Relaxed structures: Im-3m Li(111) on P63/mmc La(0001)

7 cells of Li(111) on 12 of La(0001), with [2-31] along [1-100]; the film is strained by −0.1% and −0.1% in the plane and +0.1% along its normal. The learned potential PET-MAD placed the film on the substrate, for up to three pairs of terminations. DFT then relaxed up to 6 Å on each side of the interface, with the rest of the substrate held and the rest of the film rigid, and the same atoms of each slab alone.

The interface (La48Li84), relaxed in r2SCAN+rVV10:
132
Lattice="0 12.9913 0 -11.2508 -6.4957 0 0 0 35.84" pbc="T T F"
La -11.247 -4.337 7.116
La -9.372 -1.089 7.116
La -5.621 -1.089 7.116
La -11.247 2.159 7.116
La -7.496 2.159 7.116
La -3.746 2.159 7.116
La -9.372 5.407 7.116
La -5.621 5.407 7.116
La -1.871 5.407 7.116
La -7.496 8.655 7.116
La -3.746 8.655 7.116
La -1.871 11.903 7.116
La -9.364 -3.259 9.885
La -11.239 -0.012 9.885
La -7.489 -0.012 9.885
La -3.738 -0.012 9.885
La -9.364 3.236 9.885
La -5.613 3.236 9.885
La -1.863 3.236 9.885
La -11.239 6.484 9.885
La -7.489 6.484 9.885
La -3.738 6.484 9.885
La -5.613 9.732 9.885
La -1.863 9.732 9.885
La -1.889 1.019 12.872
La -5.671 1.189 12.861
La -7.748 4.349 12.88
La -3.837 4.387 12.862
La -0.165 4.361 12.88
La -5.694 7.511 12.874
La -1.941 7.744 12.885
La -9.421 -5.237 13.008
La -3.949 -2.173 13.011
La -7.582 -2.102 12.986
La -9.385 1.007 12.993
La -0.065 10.89 13.157
La -3.761 -0.052 15.695
La -2.005 3.11 15.672
La -5.703 3.39 15.659
La -7.592 6.419 15.716
La -3.642 6.492 15.715
La -0.089 6.526 15.7
La -11.199 -6.318 16.045
La -9.588 -2.812 15.995
La -7.099 -0.057 16.023
La -9.325 3.053 16.048
La -5.94 9.383 15.972
La -2.074 9.785 16.058
Li -3.909 2.143 18.355
Li -1.858 5.315 18.381
Li -5.629 5.465 18.373
Li -9.13 -4.766 18.509
Li -4.537 -2.231 18.497
Li -9.072 0.463 18.514
Li -0.021 10.849 18.575
Li -6.755 2.658 18.837
Li -2.397 -0.414 18.866
Li -0.911 2.584 18.859
Li -8.592 5.486 18.913
Li -3.752 7.697 18.877
Li -0.434 7.925 18.88
Li -7.556 -2.174 19.075
Li -6.588 8 19.735
Li -10.482 -1.616 19.775
Li -5.579 0.061 19.763
Li -9.147 3.004 20.146
Li -2.268 9.646 20.128
Li 0.001 0.343 20.161
Li -3.797 4.308 20.194
Li -3.103 1.547 21.164
Li -6.54 5.103 21.178
Li -1.755 6.309 21.175
Li -9.513 -4.038 21.265
Li -8.16 0.44 21.254
Li -4.974 10.048 21.257
Li -0.052 10.81 21.479
Li -5.907 2.397 21.9
Li -1.09 3.44 21.916
Li -4.405 7.106 21.915
Li -2.75 -1.12 22.013
Li -10.854 1.449 22.011
Li -9.05 6.122 22.026
Li -7.559 -2.184 22.116
Li -7 8.021 23.043
Li -10.252 -1.278 23.053
Li -5.426 -0.304 23.052
Li -0.551 0.647 23.101
Li -8.61 3.326 23.09
Li -3.806 4.31 23.14
Li -2.258 8.978 23.081
Li -9.706 -4.038 24.192
Li -8.098 0.602 24.192
Li -3.276 1.53 24.192
Li -6.491 5.242 24.192
Li -1.669 6.17 24.192
Li -4.884 9.882 24.192
Li -0.062 10.81 24.192
Li -7.568 -2.186 25.064
Li -2.746 -1.258 25.064
Li -10.782 1.526 25.064
Li -5.96 2.454 25.064
Li -1.139 3.382 25.064
Li -9.175 6.166 25.064
Li -4.353 7.094 25.064
Li -10.25 -1.258 26.196
Li -5.428 -0.33 26.196
Li -0.607 0.598 26.196
Li -8.643 3.382 26.196
Li -3.821 4.31 26.196
Li -7.036 8.022 26.196
Li -2.214 8.95 26.196
Li -9.712 -4.04 27.224
Li -8.105 0.599 27.224
Li -3.283 1.527 27.224
Li -6.497 5.239 27.224
Li -1.676 6.167 27.224
Li -4.89 9.879 27.224
Li -0.068 10.807 27.224
Li -7.576 -2.184 27.881
Li -2.754 -1.256 27.881
Li -10.79 1.527 27.881
Li -5.969 2.455 27.881
Li -1.147 3.383 27.881
Li -9.183 6.167 27.881
Li -4.362 7.095 27.881
Li -10.256 -1.258 29.224
Li -5.434 -0.33 29.224
Li -0.612 0.598 29.224
Li -8.649 3.381 29.224
Li -3.827 4.309 29.224
Li -7.041 8.021 29.224
Li -2.22 8.949 29.224

The strained slab of Im-3m Li(111) alone (Li84), relaxed in r2SCAN+rVV10:
84
Lattice="0 12.9913 0 -11.2508 -6.4957 0 0 0 25.6" pbc="T T F"
Li -9.729 -4.043 7.248
Li -8.141 0.623 7.248
Li -6.563 5.284 7.244
Li -4.933 9.902 7.242
Li -3.296 1.535 7.252
Li -1.692 6.176 7.252
Li -0.095 10.838 7.257
Li -7.602 -2.162 8.546
Li -2.78 -1.258 8.546
Li -10.815 1.546 8.547
Li -5.987 2.49 8.523
Li -1.149 3.389 8.542
Li -4.383 7.104 8.525
Li -9.204 6.183 8.573
Li -10.274 -1.24 9.214
Li -5.454 -0.3 9.2
Li -0.638 0.602 9.212
Li -8.669 3.395 9.203
Li -3.83 4.322 9.205
Li -7.057 8.042 9.201
Li -2.242 8.953 9.21
Li -9.741 -4.032 10.292
Li -8.133 0.611 10.286
Li -3.309 1.533 10.291
Li -6.522 5.25 10.281
Li -1.702 6.171 10.287
Li -4.921 9.895 10.285
Li -0.095 10.812 10.297
Li -7.604 -2.179 11.364
Li -2.779 -1.251 11.366
Li -10.812 1.518 11.367
Li -5.986 2.455 11.355
Li -1.171 3.389 11.364
Li -9.199 6.171 11.38
Li -4.375 7.1 11.359
Li -8.672 3.38 12.247
Li -7.058 8.02 12.249
Li -10.277 -1.262 12.256
Li -5.457 -0.331 12.251
Li -0.633 0.601 12.252
Li -3.854 4.311 12.254
Li -2.24 8.955 12.252
Li -9.742 -4.044 13.326
Li -8.135 0.596 13.326
Li -3.313 1.524 13.326
Li -6.528 5.236 13.326
Li -1.706 6.163 13.326
Li -4.92 9.875 13.326
Li -0.099 10.803 13.326
Li -7.604 -2.192 14.199
Li -2.783 -1.264 14.199
Li -10.819 1.52 14.199
Li -5.997 2.448 14.199
Li -1.175 3.376 14.199
Li -9.212 6.16 14.199
Li -4.39 7.088 14.199
Li -10.287 -1.264 15.33
Li -5.465 -0.336 15.33
Li -0.643 0.592 15.33
Li -8.68 3.376 15.33
Li -3.858 4.304 15.33
Li -7.072 8.016 15.33
Li -2.251 8.944 15.33
Li -9.748 -4.047 16.358
Li -8.141 0.593 16.358
Li -3.319 1.521 16.358
Li -6.534 5.233 16.358
Li -1.712 6.161 16.358
Li -4.927 9.873 16.358
Li -0.105 10.801 16.358
Li -7.613 -2.191 17.016
Li -2.791 -1.263 17.016
Li -10.827 1.521 17.016
Li -6.005 2.449 17.016
Li -1.184 3.377 17.016
Li -9.22 6.161 17.016
Li -4.398 7.089 17.016
Li -10.293 -1.265 18.358
Li -5.471 -0.337 18.358
Li -0.649 0.591 18.358
Li -8.685 3.375 18.358
Li -3.864 4.303 18.358
Li -7.078 8.015 18.358
Li -2.256 8.943 18.358
